Relaxed surfaces of BaCu9Al4 (I4/mcm)

Miller indices refer to the conventional cell with roughly a = 8.4 Å, c = 11.9 Å. A slab's termination, or an adsorbate's site, needn't be the most stable one. Unless it was free, the lattice is the bulk crystal's, which may come from another functional.

A (110) slab with Al8Ba3Cu5 beyond the crystal's formula (Al20Ba6Cu32), relaxed in r2SCAN:
58
Lattice="8.3639 0 0 0.0428 8.3638 0 0 0 27.6586" pbc="T T F"
Ba 6.284 2.091 7.781
Ba 2.123 6.273 7.781
Al 1.152 1.146 8.719
Al 3.052 3.036 8.719
Al 7.254 5.319 8.872
Al 5.356 7.227 8.872
Cu 3.582 0.604 9.467
Cu 0.622 3.578 9.467
Cu 4.791 4.766 9.495
Cu 7.82 7.78 9.495
Cu 5.742 0.355 10.876
Al 7.926 1.602 10.892
Cu 2.102 2.091 10.879
Al 4.641 2.58 10.892
Cu 6.826 3.827 10.876
Al 2.604 4.628 10.892
Cu 0.384 5.74 10.876
Cu 3.862 6.806 10.876
Al 1.642 7.918 10.892
Cu 6.305 6.273 10.957
Cu 3.599 0.586 12.208
Cu 0.604 3.596 12.208
Cu 4.803 4.778 12.253
Cu 7.807 7.768 12.253
Cu 1.14 1.134 12.952
Cu 3.063 3.048 12.952
Al 7.295 5.278 13.028
Al 5.315 7.268 13.028
Ba 6.284 2.091 13.829
Ba 2.123 6.273 13.829
Al 3.091 1.096 14.631
Al 1.112 3.086 14.631
Cu 5.343 5.316 14.706
Cu 7.267 7.23 14.706
Cu 0.599 0.596 15.405
Cu 3.604 3.586 15.405
Cu 7.802 4.768 15.451
Cu 4.808 7.778 15.451
Cu 2.102 2.091 16.701
Al 6.764 0.446 16.766
Cu 4.545 1.558 16.783
Cu 8.022 2.624 16.783
Al 5.803 3.736 16.766
Cu 1.581 4.537 16.783
Al 3.766 5.784 16.766
Cu 6.305 6.273 16.78
Al 0.48 6.762 16.766
Cu 2.665 8.009 16.783
Cu 0.587 0.584 18.164
Cu 3.616 3.598 18.164
Cu 7.785 4.785 18.192
Cu 4.825 7.76 18.192
Al 3.051 1.137 18.787
Al 1.152 3.045 18.787
Al 5.355 5.328 18.94
Al 7.255 7.218 18.94
Ba 6.284 2.091 19.878
Ba 2.123 6.273 19.878

A (110) slab with Al10Ba5Cu3 beyond the crystal's formula (Al38Ba12Cu66), relaxed in r2SCAN:
116
Lattice="8.3639 0 0 -0.0856 16.7276 0 0 0 27.6586" pbc="T T F"
Ba 2.104 2.198 7.833
Ba 6.153 6.256 7.836
Ba 2.031 10.431 7.788
Ba 6.202 14.635 7.785
Al 1.188 7.115 8.722
Al 2.966 13.691 8.712
Al 1.08 15.594 8.713
Al 5.319 1.13 8.883
Al 7.196 3.035 8.88
Al 5.278 9.511 8.857
Al 7.176 11.402 8.86
Cu 2.994 5.338 8.95
Cu 7.787 0.583 9.491
Cu 4.767 3.579 9.536
Cu 0.536 4.78 9.513
Cu 3.535 7.8 9.504
Cu 7.742 8.928 9.472
Cu 4.702 11.964 9.488
Cu 0.536 13.149 9.459
Cu 3.501 16.126 9.467
Al 1.604 0.441 10.888
Cu 3.822 1.552 10.889
Cu 0.351 2.617 10.88
Al 2.576 3.755 10.865
Cu 6.776 4.533 10.909
Al 4.573 5.771 10.863
Al 7.875 6.776 10.881
Cu 5.692 8.009 10.87
Al 1.538 8.82 10.88
Cu 3.777 9.935 10.883
Cu 6.218 10.456 10.944
Cu 0.293 10.992 10.869
Al 2.517 12.101 10.888
Cu 6.739 12.9 10.863
Al 4.558 14.145 10.892
Cu 2.017 14.635 10.875
Al 7.843 15.123 10.886
Cu 5.664 16.365 10.878
Cu 6.273 2.078 10.974
Cu 2.025 6.304 10.957
Cu 0.564 4.764 12.213
Cu 3.557 7.784 12.208
Cu 7.715 8.967 12.231
Cu 0.516 13.131 12.197
Cu 3.514 16.136 12.199
Cu 7.768 0.59 12.265
Cu 4.766 3.574 12.265
Cu 4.718 11.954 12.251
Cu 2.977 13.678 12.947
Cu 1.057 15.593 12.943
Al 5.274 1.081 13.037
Al 7.258 3.079 13.041
Cu 3.034 5.306 12.958
Cu 1.068 7.256 12.986
Al 5.23 9.472 13.026
Al 7.204 11.452 13.021
Ba 2.084 2.102 13.817
Ba 6.235 6.272 13.817
Ba 2.044 10.456 13.841
Ba 6.194 14.626 13.842
Al 1.074 5.276 14.638
Al 3.048 7.255 14.633
Al 1.02 13.649 14.617
Al 3.005 15.647 14.621
Cu 7.222 1.134 14.715
Cu 5.302 3.05 14.711
Cu 7.21 9.471 14.672
Cu 5.244 11.422 14.701
Cu 3.561 4.774 15.407
Cu 0.563 7.761 15.427
Cu 7.715 11.963 15.446
Cu 3.512 13.154 15.394
Cu 0.51 16.138 15.393
Cu 4.764 0.591 15.459
Cu 7.762 3.596 15.462
Cu 4.721 8.944 15.451
Cu 2.06 6.272 16.714
Cu 6.253 10.423 16.702
Cu 2.005 14.65 16.684
Cu 2.615 0.362 16.781
Al 0.435 1.604 16.772
Cu 6.261 2.093 16.784
Al 3.721 2.583 16.767
Cu 1.539 3.828 16.796
Al 5.762 4.627 16.771
Cu 7.985 5.735 16.79
Cu 4.502 6.793 16.775
Al 6.74 7.908 16.778
Cu 2.586 8.718 16.789
Al 0.403 9.951 16.778
Al 3.705 10.957 16.796
Cu 1.503 12.194 16.75
Al 5.702 12.972 16.793
Cu 7.927 14.111 16.778
Cu 4.456 15.175 16.77
Al 6.674 16.286 16.771
Cu 7.743 11.947 18.146
Cu 3.512 13.149 18.122
Cu 4.777 0.601 18.192
Cu 7.742 3.579 18.2
Cu 3.576 4.764 18.17
Cu 0.537 7.799 18.187
Cu 4.743 8.928 18.155
Cu 0.491 16.145 18.168
Cu 5.284 11.389 18.708
Al 1.103 5.325 18.799
Al 3 7.216 18.802
Al 1.082 13.692 18.778
Al 2.959 15.597 18.776
Al 7.198 1.133 18.945
Al 5.313 3.036 18.946
Al 7.09 9.613 18.936
Ba 2.125 10.472 19.822
Ba 6.175 14.53 19.825
Ba 2.076 2.093 19.874
Ba 6.248 6.296 19.871

A (110) slab with Al6Ba3Cu7 beyond the crystal's formula (Al18Ba6Cu34), relaxed in r2SCAN:
58
Lattice="8.3639 0 0 0.0428 8.3638 0 0 0 27.6586" pbc="T T F"
Ba 6.202 2.112 7.826
Ba 2.143 6.191 7.826
Al 1.241 1.234 8.712
Cu 3.041 3.025 8.935
Al 7.251 5.333 8.867
Al 5.37 7.223 8.867
Cu 3.584 0.561 9.5
Cu 0.58 3.581 9.5
Cu 4.811 4.786 9.527
Cu 7.837 7.797 9.471
Cu 5.742 0.363 10.874
Al 7.923 1.588 10.874
Cu 2.073 2.062 10.942
Al 4.619 2.597 10.856
Cu 6.818 3.83 10.898
Al 2.621 4.605 10.856
Cu 0.392 5.74 10.874
Cu 3.865 6.798 10.898
Al 1.628 7.914 10.874
Cu 6.317 6.285 10.962
Cu 3.601 0.589 12.2
Cu 0.608 3.598 12.2
Cu 7.808 7.768 12.247
Cu 4.81 4.785 12.264
Cu 1.117 1.111 12.977
Cu 3.076 3.06 12.952
Al 7.296 5.28 13.035
Al 5.318 7.269 13.035
Ba 6.274 2.1 13.829
Ba 2.132 6.264 13.829
Al 3.089 1.095 14.623
Al 1.11 3.084 14.623
Cu 5.331 5.303 14.706
Cu 7.29 7.253 14.682
Cu 0.599 0.596 15.412
Cu 3.597 3.579 15.395
Cu 7.799 4.766 15.458
Cu 4.806 7.774 15.458
Cu 2.09 2.079 16.697
Cu 6.334 6.302 16.716
Al 6.779 0.449 16.785
Cu 4.542 1.565 16.761
Cu 8.015 2.623 16.785
Al 5.786 3.758 16.803
Cu 1.589 4.534 16.761
Al 3.788 5.767 16.803
Al 0.484 6.776 16.785
Cu 2.664 8.001 16.785
Cu 3.596 3.578 18.132
Cu 0.57 0.567 18.187
Cu 7.827 4.783 18.159
Cu 4.823 7.802 18.159
Cu 5.366 5.338 18.724
Al 3.036 1.141 18.791
Al 1.156 3.03 18.791
Al 7.166 7.13 18.946
Ba 6.263 2.172 19.832
Ba 2.204 6.252 19.832

A (110) slab with Al6Ba5Cu7 beyond the crystal's formula (Al34Ba12Cu70), relaxed in r2SCAN:
116
Lattice="8.3639 0 0 -0.0856 16.7276 0 0 0 27.6586" pbc="T T F"
Ba 2.056 2.096 7.847
Ba 6.154 6.252 7.823
Ba 2.084 10.532 7.828
Ba 6.208 14.639 7.853
Al 1.196 7.135 8.708
Al 5.309 1.146 8.844
Al 7.192 11.394 8.85
Al 7.181 3.041 8.864
Cu 2.984 5.333 8.92
Al 5.299 9.504 8.869
Cu 2.955 13.724 8.933
Cu 1.094 15.554 8.925
Cu 7.745 0.6 9.517
Cu 4.745 3.575 9.513
Cu 0.523 4.784 9.496
Cu 3.544 7.8 9.494
Cu 7.763 8.936 9.465
Cu 4.751 11.945 9.526
Cu 0.533 13.132 9.5
Cu 3.514 16.149 9.5
Al 2.561 3.758 10.844
Al 1.562 0.437 10.855
Cu 3.8 1.563 10.889
Cu 0.328 2.63 10.881
Cu 6.759 4.538 10.894
Al 4.561 5.763 10.85
Cu 2.028 6.3 10.934
Al 7.881 6.78 10.871
Cu 5.701 8 10.872
Al 1.55 8.809 10.877
Cu 3.793 9.929 10.892
Cu 0.326 10.981 10.877
Al 2.565 12.116 10.869
Cu 6.755 12.903 10.89
Al 4.554 14.122 10.864
Cu 2.02 14.639 10.945
Al 7.857 15.154 10.863
Cu 5.656 16.369 10.887
Cu 6.241 2.087 10.966
Cu 6.254 10.447 10.955
Cu 0.554 4.771 12.196
Cu 3.559 7.773 12.203
Cu 7.725 8.955 12.248
Cu 0.538 13.137 12.191
Cu 3.504 16.135 12.185
Cu 7.757 0.608 12.263
Cu 4.748 3.585 12.261
Cu 4.743 11.939 12.268
Cu 3.015 5.305 12.949
Al 5.259 1.088 13.042
Al 7.238 3.085 13.036
Cu 1.074 7.251 12.975
Al 5.243 9.464 13.026
Al 7.229 11.451 13.033
Cu 3.016 13.657 12.963
Cu 1.035 15.617 12.963
Ba 2.074 2.096 13.823
Ba 6.226 6.269 13.823
Ba 2.052 10.459 13.835
Ba 6.204 14.631 13.836
Al 1.049 5.277 14.625
Al 3.036 7.263 14.632
Al 1.041 13.643 14.622
Al 3.019 15.64 14.616
Cu 7.243 1.111 14.696
Cu 5.263 3.07 14.696
Cu 7.204 9.477 14.684
Cu 5.263 11.423 14.709
Cu 3.536 4.789 15.391
Cu 0.553 7.772 15.411
Cu 3.53 13.142 15.398
Cu 0.521 16.12 15.396
Cu 4.774 0.593 15.474
Cu 7.74 3.59 15.468
Cu 4.719 8.955 15.456
Cu 7.724 11.956 15.462
Cu 6.259 2.088 16.714
Cu 2.024 6.281 16.704
Cu 6.251 10.427 16.725
Cu 2.037 14.64 16.692
Cu 2.623 0.358 16.771
Al 0.421 1.574 16.796
Al 3.724 2.606 16.795
Cu 1.523 3.825 16.769
Al 5.713 4.612 16.789
Cu 7.953 5.746 16.781
Cu 4.486 6.799 16.766
Al 6.728 7.918 16.781
Cu 2.578 8.728 16.787
Al 0.398 9.948 16.788
Al 3.718 10.965 16.808
Cu 1.519 12.19 16.764
Al 5.717 12.969 16.815
Cu 7.95 14.097 16.778
Cu 4.478 15.165 16.769
Al 6.716 16.291 16.803
Cu 3.527 4.782 18.133
Cu 3.533 13.153 18.145
Cu 0.533 16.127 18.142
Cu 4.765 0.579 18.158
Cu 7.746 3.596 18.159
Cu 0.515 7.792 18.194
Cu 4.734 8.928 18.164
Cu 7.755 11.944 18.163
Cu 7.184 1.174 18.733
Cu 5.324 3.003 18.726
Cu 5.295 11.395 18.739
Al 1.086 5.334 18.809
Al 2.98 7.224 18.789
Al 1.097 13.687 18.795
Al 2.97 15.581 18.815
Al 7.082 9.593 18.951
Ba 2.07 2.089 19.806
Ba 6.195 6.196 19.831
Ba 2.124 10.476 19.835
Ba 6.223 14.632 19.812

A (110) slab with Ba2 beyond the crystal's formula (Al16Ba6Cu36), relaxed in r2SCAN:
58
Lattice="8.3639 0 0 0.0428 8.3638 0 0 0 27.6586" pbc="T T F"
Ba 6.284 2.091 7.842
Ba 2.123 6.273 7.842
Al 7.247 5.326 8.838
Al 5.363 7.22 8.838
Cu 1.179 1.173 8.916
Cu 3.024 3.008 8.916
Cu 3.602 0.583 9.491
Cu 0.601 3.599 9.491
Cu 4.811 4.787 9.507
Cu 7.799 7.759 9.507
Cu 5.743 0.359 10.882
Al 7.941 1.572 10.855
Cu 2.102 2.091 10.933
Al 4.626 2.61 10.855
Cu 6.825 3.822 10.882
Al 2.634 4.613 10.855
Cu 0.389 5.741 10.882
Cu 3.857 6.805 10.882
Al 1.612 7.933 10.855
Cu 6.305 6.273 10.957
Cu 3.591 0.594 12.186
Cu 0.612 3.588 12.186
Cu 4.807 4.782 12.265
Cu 7.803 7.763 12.265
Cu 1.122 1.117 12.957
Cu 3.081 3.065 12.957
Al 7.296 5.276 13.033
Al 5.314 7.269 13.033
Ba 6.284 2.091 13.829
Ba 2.123 6.273 13.829
Al 3.093 1.094 14.625
Al 1.11 3.087 14.625
Cu 5.326 5.299 14.701
Cu 7.284 7.247 14.701
Cu 0.604 0.601 15.394
Cu 3.6 3.581 15.394
Cu 7.795 4.776 15.472
Cu 4.815 7.77 15.472
Cu 2.102 2.091 16.702
Cu 6.305 6.273 16.725
Al 6.794 0.431 16.804
Cu 4.549 1.559 16.776
Cu 8.018 2.623 16.776
Al 5.773 3.751 16.804
Cu 1.582 4.541 16.776
Al 3.78 5.754 16.804
Al 0.466 6.792 16.804
Cu 2.664 8.004 16.776
Cu 0.608 0.605 18.151
Cu 3.596 3.577 18.151
Cu 7.805 4.765 18.168
Cu 4.805 7.781 18.168
Cu 5.383 5.355 18.742
Cu 7.227 7.19 18.742
Al 3.044 1.144 18.82
Al 1.159 3.038 18.82
Ba 6.284 2.091 19.817
Ba 2.123 6.273 19.817

A (110) slab with Al2Ba5Cu11 beyond the crystal's formula (Al30Ba12Cu74), relaxed in r2SCAN:
116
Lattice="8.3639 0 0 -0.0856 16.7276 0 0 0 27.6586" pbc="T T F"
Ba 2.078 2.097 7.842
Ba 6.205 14.623 7.841
Ba 6.212 6.395 7.885
Ba 2.145 10.423 7.886
Al 5.321 1.146 8.835
Al 7.193 3.063 8.839
Al 7.122 11.327 8.801
Cu 2.981 5.365 8.927
Cu 1.147 7.191 8.928
Cu 5.316 9.542 8.883
Cu 2.932 13.711 8.92
Cu 1.087 15.549 8.92
Cu 7.756 0.611 9.506
Cu 4.764 3.582 9.509
Cu 0.557 4.772 9.495
Cu 3.551 7.775 9.546
Cu 7.749 8.961 9.539
Cu 4.727 11.969 9.536
Cu 0.512 13.116 9.485
Cu 3.516 16.138 9.489
Al 1.57 0.43 10.853
Cu 3.814 1.559 10.877
Cu 0.342 2.625 10.876
Al 2.582 3.751 10.861
Cu 6.779 4.544 10.886
Al 4.575 5.745 10.874
Al 7.9 6.78 10.875
Cu 5.69 8.01 10.863
Al 1.535 8.79 10.889
Cu 3.785 9.911 10.863
Cu 0.294 10.992 10.869
Al 2.54 12.113 10.868
Cu 6.751 12.89 10.858
Al 4.545 14.136 10.864
Cu 2.019 14.636 10.937
Al 7.853 15.151 10.852
Cu 5.657 16.377 10.877
Cu 6.26 2.094 10.955
Cu 2.048 6.266 10.963
Cu 6.216 10.448 10.951
Cu 0.559 4.767 12.203
Cu 3.555 7.764 12.214
Cu 7.714 8.966 12.247
Cu 4.724 11.946 12.248
Cu 0.527 13.137 12.192
Cu 3.505 16.144 12.194
Cu 7.759 0.598 12.263
Cu 4.761 3.579 12.264
Al 5.272 1.097 13.032
Al 7.246 3.082 13.032
Cu 3.04 5.291 12.974
Cu 1.064 7.256 12.976
Al 5.236 9.465 13.033
Al 7.213 11.451 13.026
Cu 3.003 13.657 12.956
Cu 1.039 15.613 12.954
Ba 2.076 2.092 13.835
Ba 6.234 6.277 13.833
Ba 2.044 10.451 13.825
Ba 6.203 14.636 13.824
Al 1.065 5.276 14.632
Al 3.043 7.262 14.626
Al 1.032 13.646 14.626
Al 3.006 15.631 14.626
Cu 7.24 1.115 14.704
Cu 5.275 3.071 14.702
Cu 7.214 9.471 14.682
Cu 5.238 11.436 14.684
Cu 3.554 4.782 15.411
Cu 0.564 7.762 15.411
Cu 4.723 8.963 15.445
Cu 3.517 13.148 15.395
Cu 0.519 16.13 15.395
Cu 4.773 0.584 15.465
Cu 7.752 3.59 15.467
Cu 7.719 11.961 15.456
Cu 6.259 2.092 16.721
Cu 2.062 6.279 16.708
Cu 6.23 10.462 16.695
Cu 2.018 14.634 16.703
Cu 2.621 0.351 16.782
Al 0.425 1.576 16.807
Al 3.734 2.592 16.794
Cu 1.527 3.838 16.8
Al 5.738 4.615 16.791
Cu 7.985 5.736 16.79
Cu 4.493 6.817 16.795
Al 6.743 7.937 16.769
Cu 2.588 8.717 16.796
Al 0.378 9.948 16.784
Al 3.703 10.983 16.785
Cu 1.5 12.184 16.773
Al 5.697 12.976 16.798
Cu 7.937 14.103 16.783
Cu 4.465 15.168 16.782
Al 6.709 16.297 16.806
Cu 3.552 4.759 18.123
Cu 0.529 7.766 18.12
Cu 4.727 8.953 18.113
Cu 3.514 13.145 18.15
Cu 4.763 0.589 18.169
Cu 7.766 3.612 18.174
Cu 7.721 11.956 18.163
Cu 0.523 16.117 18.153
Cu 7.191 1.179 18.739
Cu 5.346 3.017 18.739
Cu 7.131 9.537 18.73
Cu 5.297 11.363 18.731
Cu 2.962 7.186 18.776
Al 1.086 13.664 18.82
Al 2.957 15.582 18.824
Al 1.157 5.4 18.858
Ba 2.073 2.104 19.817
Ba 6.133 6.304 19.773
Ba 2.067 10.332 19.773
Ba 6.2 14.631 19.816

A (110) slab with Al2Ba3Cu11 beyond the crystal's formula (Al14Ba6Cu38), relaxed in r2SCAN:
58
Lattice="8.3639 0 0 0.0428 8.3638 0 0 0 27.6586" pbc="T T F"
Ba 6.308 2.196 7.879
Ba 2.018 6.249 7.879
Al 5.414 7.169 8.79
Cu 1.186 1.177 8.922
Cu 3.02 3.002 8.922
Cu 7.208 5.365 8.873
Cu 3.61 0.575 9.481
Cu 0.611 3.589 9.533
Cu 4.778 4.784 9.529
Cu 7.802 7.792 9.529
Cu 5.735 0.347 10.858
Al 7.947 1.58 10.881
Al 4.626 2.596 10.867
Cu 6.837 3.835 10.853
Al 2.625 4.607 10.881
Cu 0.376 5.728 10.853
Cu 6.309 6.269 10.943
Cu 3.87 6.813 10.858
Al 1.627 7.933 10.867
Cu 2.11 2.082 10.96
Cu 3.601 0.584 12.204
Cu 0.609 3.591 12.218
Cu 4.81 4.782 12.243
Cu 7.803 7.76 12.243
Cu 1.113 1.107 12.97
Cu 3.091 3.074 12.97
Al 7.289 5.283 13.03
Al 5.32 7.263 13.026
Ba 6.285 2.092 13.829
Ba 2.122 6.272 13.829
Al 3.087 1.101 14.632
Al 1.117 3.08 14.629
Cu 5.316 5.29 14.688
Cu 7.293 7.257 14.688
Cu 0.604 0.604 15.416
Cu 3.596 3.581 15.416
Cu 7.798 4.773 15.44
Cu 4.806 7.78 15.455
Cu 2.098 2.095 16.715
Cu 6.297 6.281 16.699
Al 6.78 0.43 16.792
Cu 4.536 1.551 16.801
Cu 8.031 2.635 16.806
Al 5.781 3.757 16.778
Cu 1.57 4.529 16.806
Al 3.781 5.768 16.792
Al 0.459 6.784 16.778
Cu 2.672 8.017 16.801
Cu 0.605 0.572 18.13
Cu 3.629 3.58 18.13
Cu 7.795 4.775 18.125
Cu 4.797 7.789 18.177
Cu 5.386 5.361 18.736
Cu 7.221 7.187 18.736
Cu 1.199 2.998 18.786
Al 2.993 1.195 18.868
Ba 6.389 2.115 19.779
Ba 2.099 6.168 19.779

A (110) slab with Al4Ba5Cu7 beyond the crystal's formula (Al32Ba12Cu70), relaxed in r2SCAN:
114
Lattice="8.3639 0 0 -0.0856 16.7276 0 0 0 27.6586" pbc="T T F"
Ba 2.101 2.007 7.845
Ba 6.302 6.271 7.891
Ba 2.052 10.494 7.897
Ba 6.206 14.611 7.857
Al 7.239 3.008 8.818
Al 5.281 9.507 8.833
Al 5.349 1.114 8.85
Cu 3.102 5.242 8.914
Al 7.159 11.396 8.869
Cu 2.945 13.704 8.935
Cu 1.107 15.526 8.929
Cu 7.776 0.576 9.515
Cu 4.822 3.535 9.512
Cu 0.587 4.685 9.518
Cu 3.629 7.773 9.521
Cu 4.721 11.936 9.517
Cu 0.516 13.118 9.516
Cu 3.536 16.125 9.508
Cu 7.665 9.025 9.637
Cu 1.994 6.341 10.694
Al 1.59 0.403 10.865
Cu 3.83 1.552 10.878
Cu 0.368 2.584 10.903
Al 2.596 3.741 10.851
Cu 6.791 4.548 10.859
Al 4.585 5.761 10.859
Al 7.936 6.796 10.854
Cu 5.734 7.999 10.912
Al 1.522 8.776 10.854
Cu 3.757 9.922 10.892
Cu 0.304 10.978 10.91
Al 2.554 12.113 10.89
Cu 6.739 12.895 10.914
Al 4.552 14.104 10.877
Al 7.863 15.138 10.872
Cu 5.666 16.355 10.9
Cu 6.301 2.076 10.955
Cu 6.17 10.478 11.011
Cu 2.031 14.624 10.951
Cu 0.602 4.789 12.139
Cu 3.535 7.744 12.139
Cu 4.771 3.592 12.236
Cu 0.531 13.128 12.203
Cu 3.517 16.126 12.206
Cu 7.774 0.579 12.278
Cu 7.717 8.971 12.316
Cu 4.706 11.944 12.331
Cu 3.013 5.327 12.871
Cu 1.123 7.216 12.91
Al 5.279 1.103 13.017
Al 7.266 3.108 13.017
Cu 2.993 13.66 12.987
Cu 1.042 15.594 12.966
Al 5.195 9.441 13.066
Al 7.208 11.455 13.066
Ba 2.084 2.091 13.814
Ba 6.254 6.282 13.815
Ba 2.024 10.446 13.844
Ba 6.194 14.637 13.844
Al 1.071 5.273 14.593
Al 3.084 7.287 14.593
Al 1.012 13.62 14.642
Al 3 15.624 14.641
Cu 7.237 1.134 14.692
Cu 5.286 3.067 14.672
Cu 7.155 9.512 14.749
Cu 5.265 11.4 14.787
Cu 3.572 4.783 15.328
Cu 0.561 7.757 15.342
Cu 3.507 13.135 15.423
Cu 0.505 16.148 15.381
Cu 4.762 0.601 15.452
Cu 7.747 3.599 15.455
Cu 4.743 8.983 15.519
Cu 7.676 11.938 15.519
Cu 2.109 6.25 16.648
Cu 6.248 2.104 16.708
Cu 1.539 3.832 16.744
Cu 7.975 5.749 16.749
Cu 2.544 8.729 16.746
Cu 1.977 14.651 16.703
Cu 2.612 0.373 16.759
Al 0.416 1.589 16.786
Al 3.727 2.624 16.781
Al 5.725 4.614 16.768
Cu 4.522 6.805 16.767
Al 6.756 7.951 16.805
Al 0.342 9.932 16.805
Al 3.693 10.967 16.8
Cu 1.487 12.179 16.799
Al 5.682 12.986 16.807
Cu 7.91 14.143 16.756
Cu 4.448 15.175 16.78
Al 6.688 16.324 16.794
Cu 6.284 10.386 16.965
Cu 0.614 7.702 18.022
Cu 7.762 3.61 18.143
Cu 3.557 4.792 18.141
Cu 4.65 8.955 18.137
Cu 7.692 12.042 18.14
Cu 3.457 13.193 18.147
Cu 0.503 16.151 18.143
Cu 4.743 0.602 18.151
Cu 7.171 1.202 18.729
Cu 5.333 3.023 18.724
Cu 5.176 11.485 18.745
Al 1.119 5.332 18.79
Al 2.997 7.221 18.826
Al 1.04 13.72 18.841
Al 2.93 15.614 18.809
Ba 2.072 2.117 19.801
Ba 6.226 6.233 19.762
Ba 1.977 10.457 19.768
Ba 6.177 14.72 19.813

A (110) slab with Al2Ba6Cu24 beyond the crystal's formula (Al26Ba12Cu78), relaxed in r2SCAN:
116
Lattice="8.3639 0 0 -0.0856 16.7276 0 0 0 27.6586" pbc="T T F"
Ba 2.194 2.072 7.88
Ba 6.203 6.368 7.879
Ba 2.035 10.451 7.912
Ba 6.21 14.655 7.915
Al 7.154 2.988 8.792
Cu 5.367 1.173 8.874
Cu 2.972 5.364 8.919
Cu 1.131 7.193 8.918
Cu 5.317 9.566 8.878
Cu 7.123 11.363 8.877
Cu 2.942 13.719 8.925
Cu 1.109 15.547 8.927
Cu 7.795 0.603 9.529
Cu 4.766 3.608 9.532
Cu 0.545 4.763 9.473
Cu 3.539 7.778 9.524
Cu 0.534 13.135 9.529
Cu 3.519 16.133 9.536
Cu 7.722 8.957 9.557
Cu 4.714 11.96 9.553
Al 1.586 0.428 10.883
Cu 3.83 1.55 10.853
Cu 6.262 2.085 10.943
Cu 0.337 2.634 10.854
Al 2.572 3.759 10.87
Cu 6.787 4.529 10.857
Al 4.569 5.765 10.882
Al 7.894 6.769 10.876
Cu 5.68 8.022 10.852
Al 1.529 8.784 10.89
Cu 3.782 9.909 10.853
Cu 6.22 10.462 10.926
Cu 0.293 11 10.854
Al 2.546 12.12 10.889
Cu 6.755 12.9 10.851
Al 4.539 14.127 10.891
Al 7.874 15.16 10.882
Cu 5.655 16.376 10.853
Cu 2.042 6.271 10.956
Cu 2.027 14.633 10.969
Cu 4.763 3.581 12.237
Cu 0.558 4.765 12.211
Cu 3.551 7.777 12.218
Cu 7.707 8.968 12.234
Cu 4.733 11.94 12.247
Cu 0.519 13.133 12.213
Cu 3.519 16.143 12.224
Cu 7.763 0.606 12.25
Al 5.28 1.107 13.029
Al 7.245 3.083 13.021
Cu 3.041 5.295 12.968
Cu 1.059 7.265 12.976
Al 5.244 9.471 13.022
Al 7.203 11.437 13.027
Cu 3.015 13.644 12.978
Cu 1.033 15.616 12.971
Ba 2.078 2.09 13.83
Ba 6.237 6.275 13.831
Ba 2.041 10.453 13.828
Ba 6.2 14.637 13.829
Al 1.075 5.291 14.631
Al 3.035 7.257 14.637
Al 1.034 13.645 14.637
Al 2.999 15.62 14.629
Cu 7.245 1.112 14.688
Cu 5.263 3.084 14.68
Cu 7.219 9.463 14.682
Cu 5.237 11.432 14.69
Cu 4.76 0.584 15.435
Cu 7.759 3.594 15.446
Cu 3.545 4.787 15.411
Cu 0.572 7.76 15.425
Cu 4.727 8.951 15.441
Cu 7.72 11.963 15.448
Cu 3.516 13.147 15.421
Cu 0.516 16.122 15.408
Cu 6.251 2.095 16.689
Cu 2.059 6.265 16.732
Cu 6.237 10.456 16.702
Cu 2.016 14.643 16.715
Cu 2.623 0.351 16.806
Al 0.404 1.568 16.777
Al 3.739 2.601 16.767
Cu 1.523 3.827 16.807
Al 5.732 4.608 16.77
Cu 7.985 5.727 16.804
Cu 4.497 6.818 16.805
Al 6.749 7.943 16.769
Cu 2.598 8.706 16.807
Al 0.384 9.959 16.782
Al 3.71 10.963 16.776
Cu 1.491 12.199 16.802
Al 5.706 12.969 16.788
Cu 7.942 14.094 16.805
Cu 4.448 15.177 16.805
Al 6.692 16.299 16.775
Cu 4.76 0.595 18.123
Cu 7.744 3.592 18.129
Cu 3.565 4.768 18.105
Cu 0.556 7.771 18.102
Cu 4.739 8.95 18.135
Cu 3.512 13.119 18.126
Cu 0.483 16.125 18.129
Cu 7.733 11.964 18.186
Cu 7.17 1.181 18.732
Cu 5.337 3.008 18.734
Cu 7.148 9.534 18.741
Cu 5.306 11.364 18.739
Cu 1.155 5.364 18.782
Cu 2.961 7.162 18.781
Cu 2.911 15.555 18.785
Al 1.124 13.74 18.866
Ba 2.068 2.073 19.743
Ba 6.244 6.276 19.747
Ba 2.076 10.359 19.779
Ba 6.084 14.655 19.778

A (110) slab with Ba3Cu13 beyond the crystal's formula (Al12Ba6Cu40), relaxed in r2SCAN:
58
Lattice="8.3639 0 0 0.0428 8.3638 0 0 0 27.6586" pbc="T T F"
Ba 6.284 2.091 7.906
Ba 2.123 6.273 7.906
Cu 1.182 1.176 8.917
Cu 3.021 3.006 8.917
Cu 7.205 5.369 8.878
Cu 5.405 7.177 8.878
Cu 3.592 0.593 9.521
Cu 0.611 3.589 9.521
Cu 4.797 4.773 9.553
Cu 7.813 7.773 9.553
Cu 5.73 0.35 10.853
Al 7.952 1.579 10.887
Al 4.615 2.602 10.887
Cu 6.837 3.832 10.853
Al 2.626 4.602 10.887
Cu 0.379 5.728 10.853
Cu 6.305 6.273 10.923
Cu 3.867 6.817 10.853
Al 1.62 7.944 10.887
Cu 2.102 2.091 10.96
Cu 3.601 0.584 12.22
Cu 0.602 3.598 12.22
Cu 4.814 4.789 12.241
Cu 7.796 7.757 12.241
Cu 1.11 1.104 12.972
Cu 3.093 3.078 12.972
Al 7.28 5.292 13.024
Al 5.33 7.253 13.024
Ba 6.284 2.091 13.829
Ba 2.123 6.273 13.829
Al 3.077 1.11 14.635
Al 1.126 3.071 14.635
Cu 5.313 5.286 14.686
Cu 7.297 7.26 14.686
Cu 0.61 0.607 15.418
Cu 3.593 3.575 15.418
Cu 7.804 4.766 15.439
Cu 4.806 7.78 15.439
Cu 2.102 2.091 16.736
Cu 6.305 6.273 16.698
Al 6.787 0.42 16.772
Cu 4.54 1.546 16.806
Cu 8.028 2.636 16.806
Al 5.781 3.762 16.772
Cu 1.57 4.532 16.806
Al 3.792 5.761 16.772
Al 0.454 6.784 16.772
Cu 2.677 8.014 16.806
Cu 0.594 0.591 18.106
Cu 3.609 3.591 18.106
Cu 7.796 4.775 18.137
Cu 4.814 7.771 18.137
Cu 5.385 5.358 18.742
Cu 7.225 7.188 18.742
Cu 3.001 1.187 18.78
Cu 1.202 2.995 18.78
Ba 6.284 2.091 19.753
Ba 2.123 6.273 19.753
